Relaxed structures from a DFT study of gaseous HfHCl3; name: trichlorohydridohafnium

They can include metastable forms and fragments. An ion may have rearranged or come apart. Learned potentials proposed many of the starting structures.

The cation of HfHCl3 (3 Cl, 1 H and 1 Hf atoms, charge +1, doublet), relaxed in ωB97X-D3(BJ):
5
pbc="F F F"
Hf -0.283 0.195 0.267
H 0.922 -0.706 -1.009
Cl 0.378 2.355 0.414
Cl -0.315 -1.039 2.164
Cl -0.703 -0.805 -1.836

The anion of HfHCl3 (3 Cl, 1 H and 1 Hf atoms, charge -1, doublet), relaxed in ωB97X-D3(BJ):
5
pbc="F F F"
Hf -0.004 0.025 0.041
H -1.722 0.792 -0.065
Cl 1.118 2.144 -0.297
Cl 1.258 -1.419 -1.45
Cl -0.651 -1.54 1.772
